Relaxed point defects in Sc3RhO6 (R-3)

Each is one defect in a periodic cell, named by the atoms that it adds and removes. Nearby atoms may have rearranged, and its site needn't be the most stable one. Unless it was free, the lattice is the bulk crystal's, which may come from another functional.

One Rh vacancy (O48Rh7Sc24, charge +1), loosely relaxed in r2SCAN:
79
Lattice="0 0 -10.3168 -8.832 5.0992 -3.4389 8.832 5.0992 -3.4389" pbc="T T T"
O 0.582 8.755 -15.879
Sc -1.41 8.446 -15.375
O 2.644 7.776 -14.471
O -5.108 4.154 -13.064
O 3.69 4.18 -13.056
O 7.285 5.317 -12.494
Sc -3.59 5.607 -12.454
O 0.941 6.284 -12.523
O 0.572 3.669 -12.42
O -1.525 5.244 -12.442
Sc 5.181 5.619 -12.424
Sc 2.203 8.061 -12.419
O -2.724 7.514 -11.766
O -5.327 6.459 -11.719
Sc -1.369 3.349 -11.635
Sc -6.623 4.758 -11.63
Sc 2.159 4.775 -11.644
O 3.45 6.424 -11.607
Sc -0.717 6.983 -11.502
O 2.672 2.738 -11.01
O -3.37 3.977 -11.029
O 5.611 3.979 -10.996
O 0.704 8.362 -11.009
Rh -4.357 7.656 -10.408
Rh 4.387 7.647 -10.296
O -6.889 4.91 -9.69
O -1.055 3.596 -9.618
O 1.73 4.898 -9.61
O -0.765 6.615 -9.567
O -3.837 6.203 -9.094
O 0.942 1.195 -9.036
Sc 2.203 2.851 -9.01
Sc -3.102 4.235 -9.001
Sc 5.597 4.294 -9.01
O 7.941 5.192 -8.986
O 4.942 6.227 -8.96
O 2.872 7.86 -8.972
Sc 0.801 8.148 -9.025
Rh -0.031 5.026 -8.542
Sc -0.819 2.022 -8.278
Sc -2.284 7.272 -8.275
O -2.897 2.316 -8.165
O 3.777 3.989 -8.213
Sc -5.852 5.941 -8.246
Sc 2.968 5.949 -8.182
O -0.966 8.939 -8.194
O -5.003 3.98 -8.146
O 7.1 5.258 -7.772
O -1.838 5.225 -7.575
O 0.66 3.349 -7.527
O 0.999 6.525 -7.544
Rh 0.006 10.176 -6.9
O -2.661 7.451 -6.27
O -5.414 6.199 -6.163
O 3.364 6.163 -6.175
O -0.869 1.455 -6.1
O 2.958 2.773 -5.68
O 5.399 3.794 -5.662
O -3.503 3.792 -5.56
Sc -2.17 5.407 -5.564
Sc 0.851 3.02 -5.483
Sc 6.688 5.41 -5.484
Sc 1.371 6.789 -5.515
Rh -4.392 7.645 -5.156
Rh 4.421 7.615 -5.163
O -0.975 3.839 -4.821
Sc -5.242 4.61 -4.756
Sc 3.634 4.568 -4.78
O 1.54 4.849 -4.751
O -7.311 4.88 -4.777
Sc -2.363 2.318 -4.733
O -0.623 6.572 -4.68
O 1.173 1.614 -4.109
O -3.656 6.017 -4.145
O 5.196 5.984 -4.132
Rh -0.011 5.056 -3.457
O -2.622 2.294 -2.753
Sc 1.4 1.726 -2.157
O -0.566 1.41 -1.324

One Sc vacancy (O48Rh8Sc23, charge -1, atomic moments summing to 1.9 μB), loosely relaxed in r2SCAN:
79
Lattice="0 0 -10.3168 -8.832 5.0992 -3.4389 8.832 5.0992 -3.4389" pbc="T T T"
O 0.573 8.769 -15.876
Sc -1.388 8.479 -15.066
O 2.625 7.816 -14.45
O -5.175 4.198 -13.053
O 3.685 4.172 -13.063
O -1.032 8.747 -13.037
O 7.223 5.116 -12.682
O 0.58 3.667 -12.463
O -1.547 5.325 -12.466
O 0.936 6.317 -12.459
Sc -3.63 5.605 -12.407
Sc 5.272 5.666 -12.433
Sc 2.259 7.97 -12.423
Rh 4.418 2.557 -12.025
Sc 2.175 4.773 -11.664
Sc -1.366 3.411 -11.642
Sc -6.676 4.783 -11.621
O -5.382 6.436 -11.598
O 3.437 6.426 -11.626
Sc -0.799 7.132 -11.638
O -2.882 7.43 -11.614
O 2.633 2.749 -11.019
O -3.391 3.99 -11.014
O 5.469 4.016 -11.005
O 0.759 8.53 -10.996
Rh -0.014 0.03 -10.287
Rh -4.418 7.645 -10.304
Rh 4.399 7.645 -10.33
O -1.02 3.917 -9.742
O -7.071 4.931 -9.599
O 1.774 4.96 -9.647
O -0.734 6.74 -9.597
O 1.046 1.153 -9.152
Sc 2.184 2.867 -8.99
Sc -2.963 4.191 -8.957
Sc 5.777 4.257 -8.986
O -3.819 6.207 -8.99
O 4.985 6.201 -9.012
O 2.885 7.862 -8.952
Sc 0.82 8.156 -8.988
Rh -8.831 5.098 -8.555
Rh 0.016 5.107 -8.597
O -2.961 2.328 -8.229
O -5.02 3.988 -8.174
O 3.835 3.96 -8.208
Sc -5.769 5.931 -8.191
Sc 3.05 5.913 -8.201
Sc -2.261 7.318 -8.19
O -0.924 8.995 -8.178
O 0.889 3.678 -7.559
O -1.749 5.296 -7.556
O 1.034 6.56 -7.568
O 7.042 5.239 -7.546
O -5.453 6.196 -6.159
O 3.364 6.178 -6.186
O -2.645 7.446 -6.175
O -0.705 1.576 -6.046
O 2.871 2.747 -5.566
Sc 0.745 3.019 -5.649
O -3.474 3.776 -5.585
O 5.365 3.771 -5.546
Sc -2.169 5.418 -5.546
Sc 6.644 5.446 -5.536
Sc 1.371 6.799 -5.538
Rh 4.406 7.652 -5.17
Sc -2.24 2.206 -4.81
O -0.949 3.881 -4.774
Sc -5.206 4.589 -4.754
Sc 3.597 4.573 -4.756
O 1.522 4.877 -4.753
O -0.581 6.531 -4.762
O -7.321 4.897 -4.73
O 5.121 6.031 -4.155
O 1.067 1.423 -4.106
O -3.676 6.019 -4.116
Rh -0.006 5.095 -3.456
O -2.641 2.369 -2.761
Sc 1.369 1.731 -2.113
O -0.584 1.441 -1.303

One Sc vacancy (O48Rh8Sc23, charge +1), loosely relaxed in r2SCAN:
79
Lattice="0 0 -10.3168 -8.832 5.0992 -3.4389 8.832 5.0992 -3.4389" pbc="T T T"
O 0.572 8.771 -15.877
Sc -1.381 8.482 -15.067
O 2.638 7.822 -14.454
O -5.163 4.185 -13.051
O 3.698 4.161 -13.055
O -1.035 8.757 -13.028
O 7.223 5.124 -12.683
O 0.586 3.666 -12.48
O -1.541 5.319 -12.479
O 0.939 6.316 -12.483
Sc -3.628 5.598 -12.412
Sc 5.276 5.658 -12.436
Sc 2.258 7.974 -12.428
Rh 4.417 2.553 -12.024
Sc 2.174 4.772 -11.657
Sc -1.364 3.398 -11.641
Sc -6.682 4.783 -11.621
O -5.377 6.433 -11.592
O 3.441 6.429 -11.615
Sc -0.801 7.128 -11.631
O -2.886 7.423 -11.603
O 2.651 2.746 -11.02
O -3.394 3.973 -11.012
O 5.46 3.996 -11.006
O 0.749 8.544 -11.007
Rh -0.009 0.031 -10.285
Rh -4.42 7.644 -10.305
Rh 4.415 7.64 -10.338
O -1.019 3.925 -9.739
O -7.073 4.924 -9.595
O 1.772 4.951 -9.646
O -0.724 6.737 -9.594
O 1.035 1.169 -9.156
Sc 2.184 2.869 -8.991
Sc -2.962 4.196 -8.953
Sc 5.778 4.252 -8.983
O -3.818 6.205 -9.02
O 4.983 6.202 -9.037
O 2.891 7.863 -8.99
Sc 0.813 8.16 -8.986
Rh 0.014 5.102 -8.601
O -2.953 2.322 -8.197
O 3.832 3.964 -8.173
Sc -5.77 5.931 -8.195
Sc 3.04 5.916 -8.204
Sc -2.255 7.319 -8.193
O -0.927 8.994 -8.166
O -5.014 3.987 -8.147
O 0.868 3.679 -7.566
O -1.75 5.299 -7.558
O 1.04 6.55 -7.574
O 7.04 5.244 -7.547
O -5.447 6.209 -6.159
O 3.368 6.195 -6.183
O -2.658 7.448 -6.169
O -0.701 1.572 -6.038
O 2.872 2.751 -5.58
Sc 0.749 3.017 -5.649
O -3.476 3.769 -5.594
O 5.358 3.771 -5.56
Sc -2.168 5.418 -5.551
Sc 6.652 5.44 -5.53
Sc 1.366 6.812 -5.544
Rh 4.407 7.65 -5.168
Rh -0.008 0.004 -5.124
Sc -2.244 2.199 -4.798
Sc -5.214 4.589 -4.752
Sc 3.596 4.576 -4.753
O -0.949 3.874 -4.75
O -7.317 4.894 -4.727
O 1.517 4.876 -4.747
O -0.584 6.526 -4.745
O 5.109 6.038 -4.154
O 1.068 1.403 -4.11
O -3.687 6.026 -4.124
Rh -0.003 5.089 -3.456
O -2.658 2.363 -2.756
Sc 1.365 1.723 -2.109
O -0.582 1.442 -1.29

One Sc vacancy (O48Rh8Sc23, atomic moments summing to 2.9 μB), loosely relaxed in r2SCAN:
79
Lattice="0 0 -10.3168 -8.832 5.0992 -3.4389 8.832 5.0992 -3.4389" pbc="T T T"
O 0.57 8.77 -15.876
Sc -1.388 8.474 -15.07
O 2.627 7.818 -14.452
O -5.173 4.194 -13.054
O 3.686 4.17 -13.063
O -1.03 8.757 -13.029
O 7.222 5.116 -12.683
O 0.58 3.665 -12.47
O -1.545 5.32 -12.469
O 0.936 6.318 -12.465
Sc -3.633 5.601 -12.408
Sc 5.267 5.648 -12.44
Sc 2.256 7.969 -12.433
Rh 4.42 2.556 -12.025
Sc 2.176 4.77 -11.665
Sc -1.367 3.405 -11.645
Sc -6.675 4.783 -11.624
O -5.382 6.436 -11.597
O 3.441 6.427 -11.625
Sc -0.802 7.124 -11.636
O -2.881 7.426 -11.612
O 2.638 2.751 -11.019
O -3.388 3.983 -11.005
O 5.47 4.008 -11.001
O 0.749 8.551 -11.007
Rh -0.016 0.033 -10.283
Rh -4.416 7.645 -10.305
Rh 4.409 7.64 -10.331
O -1.019 3.927 -9.731
O -7.065 4.931 -9.597
O 1.771 4.957 -9.646
O -0.721 6.734 -9.593
O 1.042 1.156 -9.156
Sc 2.191 2.865 -8.994
Sc -2.97 4.2 -8.958
Sc 5.77 4.249 -8.982
O -3.817 6.205 -8.996
O 4.988 6.208 -9.031
O 2.888 7.865 -8.983
Sc 0.815 8.165 -8.991
Rh 0.014 5.097 -8.597
O -2.965 2.327 -8.205
O -5.021 3.983 -8.152
O 3.831 3.965 -8.197
Sc -5.762 5.936 -8.191
Sc 3.049 5.915 -8.202
Sc -2.261 7.322 -8.189
O -0.923 8.996 -8.178
O 0.884 3.69 -7.559
O 7.035 5.246 -7.552
O -1.748 5.293 -7.558
O 1.033 6.554 -7.582
O -5.454 6.202 -6.159
O 3.362 6.185 -6.19
O -2.646 7.441 -6.174
O -0.706 1.571 -6.042
O 2.872 2.748 -5.57
Sc 0.759 3.027 -5.641
O -3.475 3.775 -5.587
O 5.365 3.771 -5.549
Sc -2.168 5.42 -5.545
Sc 6.643 5.445 -5.534
Sc 1.371 6.806 -5.543
Rh 4.406 7.652 -5.169
Rh -0.008 0.007 -5.131
Sc -2.247 2.213 -4.791
O -0.944 3.875 -4.764
Sc 3.601 4.578 -4.756
O 1.52 4.879 -4.754
O -0.579 6.529 -4.756
Sc -5.209 4.596 -4.749
O -7.322 4.895 -4.726
O 5.12 6.033 -4.152
O 1.063 1.403 -4.109
O -3.676 6.019 -4.118
Rh -0.004 5.094 -3.455
O -2.644 2.369 -2.755
Sc 1.37 1.73 -2.106
O -0.583 1.443 -1.298

One interstitial Rh atom (O48Rh9Sc24, charge +1, atomic moments summing to 2 μB), loosely relaxed in r2SCAN:
81
Lattice="0 0 -10.3168 -8.832 5.0992 -3.4389 8.832 5.0992 -3.4389" pbc="T T T"
O 0.643 8.726 -15.987
Sc -1.57 8.507 -15.207
O 2.702 7.807 -14.376
Rh 0.603 8.038 -13.914
O -5.134 4.18 -13.069
O 3.656 4.186 -13.071
O -1.154 8.777 -13.033
O 0.581 3.665 -12.459
O 7.276 5.305 -12.469
O -1.517 5.32 -12.441
Sc -3.598 5.606 -12.447
Sc 5.19 5.643 -12.448
O 0.95 6.328 -12.404
Sc 2.398 7.985 -12.204
Sc -6.595 4.794 -11.665
Sc -1.364 3.385 -11.649
Sc 2.163 4.738 -11.644
O -5.35 6.435 -11.648
Sc -0.828 7.135 -11.582
O -2.896 7.428 -11.625
O 3.494 6.38 -11.538
O 2.612 2.709 -11.016
O -3.37 4.002 -11.023
O 5.406 4.026 -11.026
O 0.741 8.583 -10.966
O -1.038 3.612 -9.627
O -7.013 4.912 -9.591
O 1.774 4.905 -9.635
O -0.745 6.714 -9.608
O 0.957 1.19 -8.985
Sc 2.237 2.87 -8.996
Sc -3.017 4.264 -9.007
Sc 5.737 4.261 -8.976
O -3.829 6.213 -9.037
O 5.01 6.212 -8.986
O 2.895 7.871 -9.005
Sc 0.797 8.169 -8.965
Rh -0.002 5.072 -8.614
Sc 3.057 5.925 -8.252
Sc -0.792 2.027 -8.2
O -2.875 2.34 -8.186
O 3.813 3.975 -8.202
Sc -5.759 5.968 -8.197
Sc -2.261 7.313 -8.238
O -0.958 8.971 -8.18
O -4.912 4.039 -8.099
O 0.737 3.453 -7.58
O -1.777 5.265 -7.583
O 7.038 5.266 -7.566
O 1.053 6.521 -7.635
Rh 4.411 2.551 -6.888
Rh -4.373 2.549 -6.837
O -0.74 1.624 -6.178
O -5.471 6.195 -6.178
O 3.4 6.174 -6.218
O -2.704 7.449 -6.235
Sc 1.438 6.731 -5.677
O 2.886 2.767 -5.568
Sc 0.803 3.051 -5.562
O 5.366 3.769 -5.578
Sc -2.171 5.402 -5.573
O -3.452 3.767 -5.537
Sc 6.667 5.428 -5.546
Rh -0.016 0.015 -5.126
Sc -2.234 2.215 -4.752
O -0.939 3.884 -4.758
Sc -5.211 4.598 -4.764
Sc 3.626 4.582 -4.772
O 1.532 4.882 -4.772
O -0.594 6.537 -4.79
O -7.296 4.889 -4.739
O 1.046 1.455 -4.14
O -3.671 6.031 -4.15
O 5.158 6.016 -4.142
Rh 0.002 5.088 -3.445
O -2.608 2.38 -2.748
Sc 1.353 1.7 -2.118
Rh -4.395 2.542 -1.734
Rh 4.378 2.548 -1.727
O -0.584 1.434 -1.314
Rh 0.002 0.002 -0.007

One interstitial Rh atom (O48Rh9Sc24, charge -1, atomic moments summing to 1.9 μB), loosely relaxed in r2SCAN:
81
Lattice="0 0 -10.3168 -8.832 5.0992 -3.4389 8.832 5.0992 -3.4389" pbc="T T T"
O 0.547 8.807 -15.766
Sc -1.558 8.419 -15.25
O 2.698 7.821 -14.535
Rh -0.009 5.128 -13.772
Rh 0.306 9.39 -13.601
O -1.396 8.383 -13.258
O -5.046 4.172 -13.121
O 3.617 4.191 -13.095
O 7.245 5.321 -12.492
Sc -3.541 5.642 -12.477
Sc 5.169 5.663 -12.458
O 0.979 6.338 -12.471
Sc 2.277 8.066 -12.5
O 0.576 3.713 -12.419
O -1.497 5.324 -12.428
Sc -6.519 4.826 -11.78
O -5.297 6.505 -11.78
Sc 2.163 4.824 -11.652
O 3.446 6.477 -11.668
Sc -0.746 7.165 -11.675
Sc -1.337 3.393 -11.637
O -2.875 7.424 -11.579
O 5.333 4.079 -11.103
O 2.638 2.771 -11.011
O -3.353 4.019 -11.04
O 0.82 8.525 -10.931
Rh -0.006 0.01 -10.29
O -6.675 5.085 -9.796
O -1.028 3.614 -9.611
O 1.781 4.958 -9.626
O -0.73 6.73 -9.633
O -3.821 6.215 -9.063
O 4.956 6.205 -9.063
O 0.958 1.258 -9.041
Sc 2.225 2.915 -8.999
Sc 5.702 4.212 -9.047
Sc -3.053 4.254 -9.02
O 2.888 7.868 -8.993
Sc 0.803 8.163 -8.956
Rh -0.004 5.098 -8.606
Sc -2.253 7.301 -8.277
O -2.894 2.348 -8.202
O -4.974 4.026 -8.17
O 3.806 3.998 -8.196
Sc -5.725 6.024 -8.217
Sc 3.044 5.953 -8.208
Sc -0.804 2.005 -8.148
O -0.966 8.964 -8.146
O 0.728 3.472 -7.58
O -1.792 5.249 -7.614
O 1.033 6.565 -7.559
O 6.741 5.199 -7.524
Rh -4.432 2.561 -6.896
Rh 4.411 2.563 -6.907
O -2.742 7.406 -6.291
O -5.437 6.15 -6.166
O 3.389 6.198 -6.203
O -0.801 1.721 -6.117
O 2.873 2.821 -5.627
O -3.463 3.744 -5.574
Sc -2.173 5.382 -5.604
Sc 0.761 3.104 -5.549
O 5.337 3.741 -5.529
Sc 6.631 5.415 -5.517
Sc 1.358 6.828 -5.534
O -0.606 6.499 -4.87
Sc -2.303 2.187 -4.759
Sc -5.192 4.582 -4.797
Sc 3.59 4.597 -4.789
O 1.516 4.919 -4.773
O -0.982 3.895 -4.717
O -7.27 4.893 -4.68
Rh -0.06 0.169 -4.605
O -3.647 6.05 -4.178
O 5.14 6.02 -4.152
O 1.216 1.719 -4.058
O -2.555 2.385 -2.729
Sc 1.412 1.746 -2.059
Rh -4.371 2.548 -1.757
Rh 4.374 2.56 -1.759
O -0.553 1.408 -1.327

One interstitial Rh atom (O48Rh9Sc24, charge -3), loosely relaxed in r2SCAN:
81
Lattice="0 0 -10.3168 -8.832 5.0992 -3.4389 8.832 5.0992 -3.4389" pbc="T T T"
O 0.615 8.737 -15.998
Sc -1.369 8.404 -15.212
O 2.625 7.803 -14.53
O 5.11 6.07 -14.387
O -1.076 8.196 -13.286
O -5.129 4.194 -13.094
O 3.672 4.181 -13.078
O -1.505 5.334 -12.477
Sc -3.573 5.624 -12.478
O 1.028 6.32 -12.504
Sc 2.304 8.052 -12.495
O 0.596 3.722 -12.433
O 7.367 5.338 -12.384
Sc 5.241 5.622 -12.38
Rh -4.403 2.587 -12.051
Sc -1.335 3.448 -11.679
Sc -6.658 4.786 -11.676
Sc 2.194 4.807 -11.677
O -5.325 6.458 -11.697
O 3.494 6.456 -11.679
Sc -0.706 7.138 -11.617
O -2.882 7.36 -11.603
O 2.652 2.726 -11.06
O 5.432 3.967 -11.111
O -3.379 4.056 -11.032
O 1.036 8.414 -10.957
Rh -0.589 9.662 -10.8
Rh 8.122 5.085 -9.84
O -1.028 3.712 -9.67
O -6.822 4.945 -9.729
O 1.829 4.954 -9.66
O -0.701 6.703 -9.574
O 0.973 1.239 -9.063
O 4.95 6.206 -9.147
Sc 2.304 2.882 -9.038
Sc 5.881 4.167 -9.048
Sc -3.065 4.31 -9.026
O -3.833 6.246 -9.01
O 2.958 7.856 -8.968
Sc 0.879 8.123 -8.979
Rh 0.053 5.094 -8.612
Sc -0.765 2.156 -8.276
O -2.885 2.382 -8.281
Sc -5.86 5.976 -8.253
Sc -2.238 7.339 -8.284
O -0.919 9.042 -8.321
O -4.955 4.031 -8.213
O 3.859 3.969 -8.233
Sc 3.132 5.904 -8.223
O 0.857 3.469 -7.631
O -1.752 5.246 -7.617
O 1.112 6.518 -7.596
O 6.408 5.37 -7.414
Rh -4.404 2.577 -6.928
Rh 4.429 2.567 -6.892
O -0.831 2.007 -6.271
O -2.649 7.44 -6.281
O -5.453 6.129 -6.208
O 3.432 6.19 -6.197
O 2.891 2.806 -5.616
O -3.457 3.753 -5.588
Sc -2.152 5.376 -5.609
Sc 1.401 6.804 -5.597
Sc 0.783 3.077 -5.546
O 5.333 3.763 -5.475
Sc 6.573 5.528 -5.46
Rh -4.42 7.627 -5.224
O -0.539 6.455 -4.93
Sc -2.282 2.149 -4.808
Sc -5.192 4.597 -4.798
Sc 3.602 4.59 -4.761
O -7.279 4.897 -4.758
O 1.549 4.899 -4.776
O -0.971 3.902 -4.709
O -3.64 6.017 -4.189
O 1.139 1.671 -4.116
Rh 0.019 5.127 -3.475
O -2.603 2.506 -2.716
Sc 1.363 1.723 -2.165
O -0.583 1.501 -1.273
Rh 0.015 0.021 -0.036

One interstitial Rh atom (O48Rh9Sc24, charge -2, atomic moments summing to 1 μB), loosely relaxed in r2SCAN:
81
Lattice="0 0 -10.3168 -8.832 5.0992 -3.4389 8.832 5.0992 -3.4389" pbc="T T T"
O 0.61 8.743 -16.035
Sc -1.353 8.462 -15.202
O 2.607 7.796 -14.529
O 5.062 6.083 -14.402
O -1.015 8.29 -13.24
O -5.134 4.21 -13.103
O 3.673 4.18 -13.076
O 7.309 5.338 -12.552
O -1.509 5.337 -12.473
Sc -3.58 5.633 -12.472
O 1.024 6.3 -12.503
Sc 2.311 8.003 -12.482
O 0.594 3.717 -12.44
Sc 5.22 5.613 -12.409
Rh -4.428 2.599 -12.052
Sc -1.342 3.453 -11.672
Sc -6.655 4.763 -11.695
Sc 2.191 4.787 -11.658
O -5.341 6.443 -11.67
O 3.487 6.432 -11.643
Sc -0.698 7.108 -11.598
O -2.869 7.381 -11.612
O 2.662 2.716 -11.055
O 5.485 3.996 -11.08
O -3.394 4.063 -11.027
O 1.049 8.355 -10.926
Rh -0.559 9.599 -10.705
O -1.044 3.69 -9.662
O -6.9 4.884 -9.715
Rh 8.411 5.109 -9.702
O 1.82 4.926 -9.64
O -0.701 6.68 -9.565
O 0.946 1.207 -9.069
O 4.99 6.209 -9.132
Sc 2.297 2.866 -9.031
Sc 5.918 4.19 -9.025
Sc -3.077 4.307 -9.017
O -3.843 6.25 -9.005
Sc 0.912 8.09 -8.952
O 2.983 7.848 -8.933
Rh 0.038 5.07 -8.603
O -0.909 9.063 -8.427
Sc -0.806 2.115 -8.309
O -2.904 2.364 -8.282
O 3.886 3.96 -8.257
Sc -5.863 5.966 -8.255
Sc -2.243 7.345 -8.294
O -4.971 4.025 -8.21
Sc 3.143 5.893 -8.222
O 0.815 3.42 -7.629
O -1.766 5.256 -7.616
O 1.111 6.482 -7.589
O 6.509 5.416 -7.424
Rh -4.404 2.572 -6.917
Rh 4.429 2.568 -6.897
O -0.903 1.944 -6.27
O -2.621 7.482 -6.278
O -5.435 6.182 -6.222
O 3.426 6.187 -6.198
O 2.877 2.791 -5.635
Sc 0.765 3.083 -5.558
O -3.464 3.795 -5.61
Sc -2.153 5.423 -5.612
Sc 1.388 6.796 -5.597
O 5.329 3.78 -5.496
Sc 6.537 5.554 -5.453
Rh -4.397 7.65 -5.212
O -0.55 6.492 -4.89
Sc -2.322 2.243 -4.768
Sc -5.191 4.624 -4.804
Sc 3.586 4.58 -4.766
O -7.26 4.903 -4.795
O 1.531 4.886 -4.786
O -0.982 3.916 -4.73
O -3.636 6.035 -4.182
O 1.123 1.653 -4.144
Rh 0.012 5.126 -3.474
O -2.632 2.53 -2.709
Sc 1.368 1.734 -2.186
O -0.591 1.503 -1.318
Rh 0.015 0.019 -0.102

One interstitial Rh atom (O48Rh9Sc24, atomic moments summing to 1 μB), loosely relaxed in r2SCAN:
81
Lattice="0 0 -10.3168 -8.832 5.0992 -3.4389 8.832 5.0992 -3.4389" pbc="T T T"
O 0.568 8.785 -15.835
Sc -1.627 8.403 -15.366
O 2.702 7.885 -14.471
Rh -0.012 5.144 -13.771
Rh 0.164 9.203 -13.691
O -1.495 8.189 -13.376
O -5.098 4.194 -13.091
O 3.622 4.206 -13.091
O 7.251 5.33 -12.492
Sc -3.563 5.653 -12.475
Sc 5.173 5.693 -12.462
O 0.56 3.742 -12.393
O -1.522 5.32 -12.443
O 0.967 6.351 -12.445
Sc 2.269 8.031 -12.433
Sc -6.539 4.829 -11.724
O -5.327 6.476 -11.693
Sc -0.779 7.158 -11.674
Sc -1.359 3.396 -11.639
Sc 2.165 4.82 -11.638
O 3.448 6.483 -11.644
O -2.889 7.434 -11.564
O 5.32 4.108 -11.116
O 2.638 2.777 -10.991
O -3.358 4.029 -11.037
O 0.766 8.617 -10.925
Rh -0.004 0.013 -10.298
O -1.028 3.613 -9.616
O 1.8 4.959 -9.61
O -6.956 5.087 -9.616
O -0.716 6.729 -9.64
Sc 5.75 4.206 -9.076
O 0.969 1.24 -9.018
Sc 2.241 2.921 -8.98
Sc -3.058 4.254 -9.013
O -3.851 6.214 -9.046
O 5.022 6.202 -9.022
O 2.89 7.865 -8.993
Sc 0.801 8.159 -8.943
Rh 0.005 5.097 -8.61
Sc -2.26 7.297 -8.313
Sc -0.784 2.026 -8.167
O -2.873 2.358 -8.17
O -4.988 4.026 -8.156
O 3.85 3.997 -8.213
Sc -5.738 6.038 -8.155
Sc 3.071 5.954 -8.204
O -0.966 8.958 -8.133
O 0.738 3.479 -7.575
O 7.052 5.166 -7.594
O -1.79 5.251 -7.628
O 1.05 6.552 -7.568
Rh -4.415 2.559 -6.871
Rh 4.41 2.573 -6.891
O -2.804 7.373 -6.342
O 3.388 6.213 -6.192
O -0.697 1.683 -6.105
O -5.453 6.16 -6.146
O 2.888 2.821 -5.594
O 5.365 3.782 -5.58
Sc -2.18 5.382 -5.616
Sc 1.375 6.832 -5.552
Sc 0.804 3.145 -5.53
O -3.455 3.738 -5.549
Sc 6.672 5.414 -5.544
Rh 0.087 0.145 -4.885
O -0.595 6.49 -4.925
Sc -2.242 2.209 -4.764
Sc -5.205 4.584 -4.779
Sc 3.616 4.611 -4.781
O -0.97 3.902 -4.725
O -7.286 4.893 -4.704
O 1.543 4.946 -4.742
O -3.668 6.047 -4.177
O 5.167 6.032 -4.163
O 1.175 1.771 -4.013
O -2.583 2.342 -2.756
Sc 1.387 1.768 -2.034
Rh 4.359 2.568 -1.754
Rh -4.382 2.562 -1.742
O -0.569 1.422 -1.316
